Relaxed point defects in Hf8C4N (R-3m)

Each is one defect in a periodic cell, named by the atoms that it adds and removes. Nearby atoms may have rearranged, and its site needn't be the most stable one. Unless it was free, the lattice is the bulk crystal's, which may come from another functional.

One interstitial As atom (AsC28Hf56N7), relaxed in r2SCAN with the lattice free:
92
Lattice="-8.1872 -2.8361 0 6.5498 -5.6723 0 -19.6493 3.7814 21.2828" pbc="T T T"
N -3.274 -5.672 0.04
N 0.002 -5.676 0.04
N 3.277 -5.674 0.042
N -8.18 -2.832 0.044
N -4.908 -2.845 0.044
N -1.633 -2.837 0.04
N 1.633 -2.836 0.044
Hf -3.271 -7.566 1.387
Hf -4.91 -4.729 1.389
Hf -1.635 -4.728 1.388
Hf 1.64 -4.726 1.387
Hf -6.547 -1.892 1.389
Hf -3.275 -1.893 1.387
Hf 0.002 -1.892 1.389
C -4.911 -6.62 2.678
C -1.635 -6.617 2.678
C -6.547 -3.783 2.678
C -3.271 -3.784 2.678
C 0.001 -3.784 2.678
C -4.909 -0.947 2.678
C -1.636 -0.946 2.678
Hf -6.549 -5.673 3.949
Hf -3.273 -5.674 3.947
Hf 0.003 -5.674 3.947
Hf -8.183 -2.837 3.949
Hf -4.91 -2.839 3.949
Hf -1.635 -2.837 3.947
Hf -3.273 -0.002 3.945
Hf -8.185 -6.618 6.688
Hf -9.82 -3.784 6.686
Hf -6.547 -3.783 6.69
Hf -3.274 -3.784 6.688
Hf -11.46 -0.944 6.686
Hf -8.184 -0.948 6.688
Hf -4.912 -0.949 6.686
C -9.823 -5.674 7.928
C -6.548 -5.673 7.931
C -11.46 -2.838 7.917
C -8.184 -2.838 7.931
C -4.911 -2.839 7.931
C -9.822 -0.002 7.928
C -6.548 -0.001 7.928
Hf -11.458 -4.728 9.168
Hf -8.188 -4.729 9.181
Hf -4.908 -4.731 9.181
Hf -13.098 -1.894 9.168
Hf -9.823 -1.891 9.168
Hf -6.546 -1.89 9.181
Hf -8.185 0.944 9.186
Hf -13.114 -5.68 11.918
Hf -14.769 -2.833 11.926
Hf -11.46 -2.838 11.898
Hf -8.172 -2.849 11.918
Hf -16.358 -0.034 11.926
Hf -13.094 0.016 11.918
Hf -9.801 0.026 11.926
C -14.777 -4.745 13.178
C -11.46 -4.733 13.153
C -16.372 -1.892 13.245
C -13.101 -1.89 13.153
C -9.818 -1.89 13.153
C -14.699 0.915 13.178
C -11.452 0.989 13.178
Hf -13.158 -3.81 14.349
Hf -9.768 -3.823 14.349
Hf -11.452 -0.881 14.349
Hf -16.384 -3.789 14.453
Hf -14.724 -0.954 14.453
Hf -18.009 -0.934 14.453
Hf -13.097 1.889 14.465
As -11.46 -2.838 15.919
Hf -19.659 -1.867 17.387
Hf -16.372 -1.892 17.369
Hf -21.3 0.921 17.387
Hf -14.707 0.941 17.387
Hf -17.947 -4.701 17.486
Hf -13.152 -1.852 17.487
Hf -18.017 0.876 17.487
C -19.643 -3.774 18.685
C -16.339 -3.767 18.69
C -18.012 -0.984 18.69
C -21.284 -0.947 18.67
C -14.765 -0.927 18.69
C -19.657 1.888 18.685
C -16.366 1.881 18.685
Hf -21.284 -2.824 19.981
Hf -18.005 -2.833 19.979
Hf -14.741 -2.837 19.979
Hf -22.91 -0.009 19.981
Hf -19.66 -0.008 19.981
Hf -16.37 -0.008 19.979
Hf -18.009 2.834 20
